Monoclinic NbVPd10 from first principles

This crystal was built from VPd5 (Cmmm; itself a constructed crystal) by replacing 50% of the V by Ta in an ordered pattern, then replacing Ta by Nb.

VASP relaxed the cell in r2SCAN, with PBE PAW potentials (V_sv, Nb_sv, Pd), a 500 eV cutoff, Gaussian smearing of 0.1 eV. A copy was also relaxed with PBEsol (VASP), the machine-learned potential PET-OMat-S and BEEF-vdW (VASP).

Computing times, on virtual CPUs of a shared Intel Xeon server
Method | k-points | One run
r2SCAN (VASP) | 6×6×5 | not given
PBEsol (VASP) | 6×6×5 | not given
BEEF-vdW (VASP) | 6×6×5 | not given
PET-OMat-S | n/a | under 1 s on 1 CPU
PBEsol+DMFT (w2dynamics) | 6×6×6 | 22 min on 16 CPUs
One run is the wall time to compute the 12-atom cell from scratch, at fixed geometry with those k-points, plus any analysis of its bands, orbitals and charges, which differs between methods. DMFT's k-points and times are for primitive cells, which can have fewer atoms, and one run covers its bands and all the iterations of its loop.

r2SCAN tends to overstate a metal's moments. BEEF-vdW is a GGA with nonlocal correlation for dispersion forces, fitted with surface chemistry in mind. The density of states is a broadened average over interpolated bands, and can be 20% or more from the value at the Fermi level itself. The spins were started parallel, and another order may lie lower.

Monoclinic, C2/m (No. 12), with a = 7.866 Å, b = 7.871 Å, c = 6.140 Å, β = 108.7°
Nb 2a (0, 0, 0)
V 2b (0, 1/2, 0)
Pd 4e (1/4, 1/4, 0), 4i (0.170, 0, 0.677), 4i (0.331, 0, 0.321), 8j (0.082, 0.251, 0.328)

Property | r2SCAN | PBEsol | PET-OMat-S | BEEF-vdW
Formation energy (eV/atom) | −0.305 | −0.295 | −0.293 | −0.255
Spin moment per atom (μB) | 0.16 | 0.08 | n/a | 0.13
Volume per atom (Å³) | 15.01 | 14.54 | 15.26 | 15.62
Bulk modulus (GPa) | n/a | n/a | 167 | n/a
Density of states within 0.4 eV of E_F (states/eV per atom) | 0.76 | 0.84 | n/a | 0.87

It has no band gap in r2SCAN, and the states at the Fermi level are mainly Pd d. Dynamical mean-field theory (PBEsol+DMFT in w2dynamics; U = 3 eV and J = 0.48 eV on Nb d; U = 5.1 eV and J = 0.7 eV on Pd d; U = 4.9 eV and J = 0.64 eV on V d) describes the paramagnet at 600 K. Such results depend on U and J. The paramagnet is a metal whose quasiparticles are damped, so its mass enhancement is rough. It has a mass enhancement of 1.9 and unscreened d moments of up to 1.5 μB.

At 0 K, PET-OMat-S finds no imaginary vibration at the zone centre.